Relaxed structures from a DFT study of MeOH adsorbed on fluorinated bixbyite In2O3(111), with 3.4 bridging F per nm²

They can include metastable forms and reference structures, such as a clean host or a free molecule. Learned potentials proposed many of the starting structures, and made any amorphous part.

A slab (CF12H4In48O67), relaxed in r2SCAN+rVV10 with the first 43 atoms held:
132
Lattice="14.3236 0 0 -7.1618 12.4046 0 0 0 26" pbc="T T F"
F 4.151 0.143 5.001
F 12.12 3.526 5
F 5.206 8.733 5
F -0.077 6.39 5.285
F 1.662 9.144 5.285
F -1.592 9.274 5.285
O 3.451 6.006 5.653
O -3.689 6.41 5.653
O 0.231 12.391 5.653
O 8.844 3.03 5.839
O 5.36 3.228 5.839
O 7.274 6.145 5.839
O 10.521 0.148 5.889
O 2.026 3.216 5.889
O 8.93 9.039 5.889
In -1.907 5.341 6.19
In 3.485 8.084 6.189
In -1.586 11.382 6.19
In 3.672 1.929 6.34
In 7.034 1.99 6.258
In 10.812 2.217 6.339
In 9.079 5.097 6.258
In 5.365 5.315 6.258
In 6.994 8.256 6.339
In -0.003 8.269 6.433
In 1.715 5.209 6.535
In -3.512 8.311 6.535
In 1.789 11.287 6.535
In 0.351 2.24 6.654
In -5.401 10.977 6.654
In 5.042 11.591 6.654
O 1.878 0.639 6.799
O 12.827 1.309 6.797
O 6.772 10.455 6.797
O -0.246 4.362 7.107
O 3.502 10.012 7.106
O -3.265 10.432 7.107
O 5.278 0.785 7.202
O 11.001 4.179 7.202
O 5.2 7.438 7.201
O -1.668 7.31 7.318
O 1.661 7.307 7.317
O -0.001 10.191 7.318
O 7.311 2.256 8.325
O 5.446 4.952 8.332
O 8.709 5.212 8.324
O 10.554 1.842 8.533
O 3.479 2.341 8.536
O 7.444 8.219 8.538
O 1.936 4.873 8.706
O -3.912 8.294 8.713
O 1.97 11.642 8.706
O 0.293 2.02 8.835
O -5.557 11.131 8.837
O 5.259 11.65 8.833
In 2.059 0.864 9.148
In 6.878 10.186 9.146
In 5.42 1.292 9.205
In 12.54 1.351 9.153
In 10.49 4.039 9.2
In 5.561 7.066 9.209
In 0 4.138 9.31
In -3.57 10.329 9.331
In 3.569 10.336 9.311
In 7.157 4.139 9.368
In 8.755 1.204 9.454
In 3.822 4.217 9.464
In 1.779 6.921 9.469
In 8.897 6.984 9.464
In -2.064 7.407 9.48
In 0.264 10.491 9.477
O -0.295 6.245 9.777
O 1.889 9.025 9.791
O -1.603 9.545 9.818
O -1.927 3.392 9.932
O 5.177 9.042 9.929
O -3.264 12.375 9.919
O 6.889 0.061 10.107
O 10.823 5.918 10.099
O 3.757 6.428 10.128
O 5.596 3.045 10.382
O 8.883 3.329 10.377
O 7.001 6.042 10.382
O 1.666 0.965 11.3
O 12.654 0.956 11.298
O 7.156 10.485 11.289
O 9.133 0.855 11.457
O 0.255 3.934 11.516
O 3.33 4.083 11.465
O 9.045 7.489 11.476
O 3.623 10.664 11.518
O -3.881 10.225 11.557
O 1.477 6.972 11.828
O -1.921 7.593 11.754
O 0.386 10.226 11.835
In -0.371 6.042 11.963
In 2.103 9.085 11.974
In -1.699 3.052 12.098
In 5.352 9.402 12.093
In -1.736 9.688 12.053
In -3.648 12.374 12.079
In -0.001 0.002 12.167
In 7.337 0.04 12.301
In 3.495 6.051 12.321
In 10.645 6.296 12.27
In 10.841 0.184 12.444
In 1.896 2.933 12.445
In 8.721 9.317 12.418
In 8.967 2.958 12.456
In 5.239 3.172 12.462
In 7.278 6.286 12.462
O -1.759 11.709 12.696
O -2.022 5.04 12.757
O 3.785 8.13 12.752
O 7.062 2.14 12.879
O 8.96 5.053 12.87
O 5.462 5.245 12.877
O 3.659 1.859 13.021
O 10.895 2.257 13.011
O 6.916 8.311 12.998
F 0.053 1.888 13.328
F -5.598 11.398 13.35
F 5.496 11.512 13.328
F 2.185 4.757 13.647
F -4.208 8.105 13.739
F 1.954 11.944 13.651
H -2.799 8.654 14.211
O -1.897 9.073 14.208
H -0.816 10.489 15.216
H -2.564 10.772 15.239
C -1.788 10.009 15.296
H -1.854 9.466 16.239

A slab (CF12H4In48O67), relaxed in r2SCAN+rVV10 with the first 43 atoms held:
132
Lattice="14.3236 0 0 -7.1618 12.4046 0 0 0 26" pbc="T T F"
F 4.151 0.143 5.001
F 12.12 3.526 5
F 5.206 8.733 5
F -0.077 6.39 5.285
F 1.662 9.144 5.285
F -1.592 9.274 5.285
O 3.451 6.006 5.653
O -3.689 6.41 5.653
O 0.231 12.391 5.653
O 8.844 3.03 5.839
O 5.36 3.228 5.839
O 7.274 6.145 5.839
O 10.521 0.148 5.889
O 2.026 3.216 5.889
O 8.93 9.039 5.889
In -1.907 5.341 6.19
In 3.485 8.084 6.189
In -1.586 11.382 6.19
In 3.672 1.929 6.34
In 7.034 1.99 6.258
In 10.812 2.217 6.339
In 9.079 5.097 6.258
In 5.365 5.315 6.258
In 6.994 8.256 6.339
In -0.003 8.269 6.433
In 1.715 5.209 6.535
In -3.512 8.311 6.535
In 1.789 11.287 6.535
In 0.351 2.24 6.654
In -5.401 10.977 6.654
In 5.042 11.591 6.654
O 1.878 0.639 6.799
O 12.827 1.309 6.797
O 6.772 10.455 6.797
O -0.246 4.362 7.107
O 3.502 10.012 7.106
O -3.265 10.432 7.107
O 5.278 0.785 7.202
O 11.001 4.179 7.202
O 5.2 7.438 7.201
O -1.668 7.31 7.318
O 1.661 7.307 7.317
O -0.001 10.191 7.318
O 7.311 2.252 8.325
O 5.471 4.963 8.336
O 8.735 5.243 8.343
O 10.544 1.839 8.525
O 3.488 2.352 8.531
O 7.461 8.216 8.567
O 1.946 4.878 8.702
O -3.915 8.28 8.728
O 1.964 11.642 8.704
O 0.291 2.02 8.82
O -5.567 11.14 8.83
O 5.254 11.649 8.828
In 2.063 0.876 9.143
In 12.534 1.354 9.13
In 6.874 10.188 9.145
In 5.417 1.294 9.21
In 10.489 4.041 9.199
In 5.585 7.071 9.211
In 0.005 4.136 9.301
In -3.588 10.336 9.314
In 3.564 10.336 9.305
In 7.18 4.147 9.364
In 8.749 1.199 9.458
In 3.837 4.225 9.46
In 1.788 6.919 9.468
In -2.065 7.395 9.483
In 0.264 10.485 9.468
In 8.915 7 9.564
O -0.3 6.247 9.778
O 1.885 9.023 9.784
O -1.611 9.53 9.785
O -1.928 3.392 9.915
O 5.171 9.045 9.918
O -3.266 12.38 9.928
O 6.869 0.042 10.118
O 10.834 5.913 10.144
O 3.777 6.43 10.125
O 5.615 3.055 10.375
O 8.888 3.31 10.373
O 7.044 6.061 10.4
O 12.627 0.948 11.266
O 1.648 1.002 11.262
O 7.136 10.502 11.292
O 9.106 0.826 11.462
O 0.283 3.922 11.47
O 3.35 4.084 11.461
O -3.915 10.214 11.494
O 3.603 10.656 11.508
O 9.13 7.482 11.648
O 1.49 6.96 11.804
O -1.884 7.604 11.829
O 0.357 10.199 11.82
In -0.337 6.011 11.962
In 2.085 9.077 11.97
In -1.791 9.676 11.963
In -0.019 0.034 12.132
In -1.685 3.01 12.075
In 5.317 9.397 12.081
In -3.689 12.343 12.102
In 3.506 6.049 12.32
In 10.683 6.166 12.323
In 0.145 12.391 12.317
In 10.823 0.169 12.447
In 1.905 2.927 12.414
In 8.936 2.896 12.45
In 8.657 9.379 12.442
In 5.236 3.157 12.455
In 7.281 6.268 12.488
O -1.951 4.968 12.749
O -1.799 11.608 12.739
O 3.757 8.127 12.761
O 7.027 2.077 12.878
O 8.919 4.97 12.874
O 5.463 5.226 12.884
O 6.856 8.286 12.939
O 3.659 1.84 12.996
O 10.886 2.239 13
F 0.009 1.916 13.298
F 5.478 11.528 13.31
F -5.577 11.574 13.277
F 2.159 4.756 13.621
F 1.937 11.9 13.639
F -4.628 9.117 14.193
O -3.482 6.957 14.368
H -3.97 7.84 14.43
H 11.08 5.17 15.329
H 9.474 5.9 15.545
C 10.544 6.105 15.483
H -3.434 6.581 16.399

A slab (CF12H4In48O67), relaxed in r2SCAN+rVV10 with the first 43 atoms held:
132
Lattice="14.3236 0 0 -7.1618 12.4046 0 0 0 26" pbc="T T F"
F 4.151 0.143 5.001
F 12.12 3.526 5
F 5.206 8.733 5
F -0.077 6.39 5.285
F 1.662 9.144 5.285
F -1.592 9.274 5.285
O 3.451 6.006 5.653
O -3.689 6.41 5.653
O 0.231 12.391 5.653
O 8.844 3.03 5.839
O 5.36 3.228 5.839
O 7.274 6.145 5.839
O 10.521 0.148 5.889
O 2.026 3.216 5.889
O 8.93 9.039 5.889
In -1.907 5.341 6.19
In 3.485 8.084 6.189
In -1.586 11.382 6.19
In 3.672 1.929 6.34
In 7.034 1.99 6.258
In 10.812 2.217 6.339
In 9.079 5.097 6.258
In 5.365 5.315 6.258
In 6.994 8.256 6.339
In -0.003 8.269 6.433
In 1.715 5.209 6.535
In -3.512 8.311 6.535
In 1.789 11.287 6.535
In 0.351 2.24 6.654
In -5.401 10.977 6.654
In 5.042 11.591 6.654
O 1.878 0.639 6.799
O 12.827 1.309 6.797
O 6.772 10.455 6.797
O -0.246 4.362 7.107
O 3.502 10.012 7.106
O -3.265 10.432 7.107
O 5.278 0.785 7.202
O 11.001 4.179 7.202
O 5.2 7.438 7.201
O -1.668 7.31 7.318
O 1.661 7.307 7.317
O -0.001 10.191 7.318
O 7.309 2.253 8.324
O 5.473 4.964 8.337
O 8.737 5.245 8.346
O 10.546 1.837 8.523
O 3.488 2.354 8.529
O 7.463 8.216 8.568
O 1.945 4.879 8.703
O -3.916 8.278 8.729
O 1.964 11.64 8.704
O 0.291 2.021 8.819
O -5.567 11.141 8.828
O 5.255 11.649 8.827
In 2.064 0.877 9.141
In 12.534 1.354 9.129
In 6.875 10.188 9.144
In 5.419 1.296 9.209
In 10.488 4.042 9.2
In 5.588 7.071 9.211
In 0.005 4.136 9.299
In -3.586 10.338 9.309
In 3.565 10.336 9.304
In 7.182 4.148 9.366
In 8.749 1.197 9.456
In 3.838 4.227 9.46
In 1.79 6.92 9.468
In -2.068 7.392 9.485
In 0.263 10.483 9.468
In 8.915 7.001 9.573
O -0.302 6.249 9.779
O 1.886 9.023 9.784
O -1.611 9.522 9.788
O -1.929 3.393 9.915
O 5.172 9.045 9.919
O -3.265 12.383 9.925
O 6.867 0.039 10.116
O 3.778 6.43 10.123
O 10.836 5.912 10.154
O 5.615 3.058 10.376
O 8.889 3.301 10.365
O 7.045 6.064 10.404
O 12.629 0.947 11.264
O 1.649 1.005 11.26
O 7.139 10.502 11.29
O 9.104 0.819 11.46
O 0.282 3.923 11.468
O 3.349 4.086 11.461
O -3.916 10.22 11.479
O 3.605 10.655 11.507
O 9.135 7.48 11.66
O 1.493 6.962 11.803
O 0.355 10.196 11.821
O -1.879 7.603 11.861
In -0.333 6.011 11.957
In 2.087 9.08 11.97
In -1.798 9.676 11.964
In -0.019 0.035 12.129
In -1.685 3.01 12.074
In 5.322 9.398 12.083
In -3.689 12.345 12.099
In 3.507 6.051 12.319
In 10.672 6.146 12.339
In 0.143 12.386 12.315
In 10.824 0.168 12.444
In 1.904 2.928 12.413
In 8.932 2.887 12.445
In 8.664 9.384 12.438
In 5.237 3.158 12.456
In 7.281 6.269 12.497
O -1.802 11.607 12.74
O -1.945 4.969 12.755
O 8.908 4.956 12.839
O 3.76 8.129 12.761
O 7.023 2.07 12.874
O 5.461 5.229 12.885
O 6.866 8.293 12.946
O 3.658 1.842 12.995
O 10.885 2.236 12.992
F 0.009 1.918 13.296
F 5.48 11.526 13.308
F -5.578 11.577 13.274
F 2.149 4.759 13.619
F 1.938 11.893 13.636
F -4.527 9.174 14.144
O -3.637 6.911 14.404
H -4.004 7.855 14.396
H -1.667 7.462 14.838
C -2.478 6.844 15.239
H -2.154 5.807 15.276
H -2.735 7.193 16.239
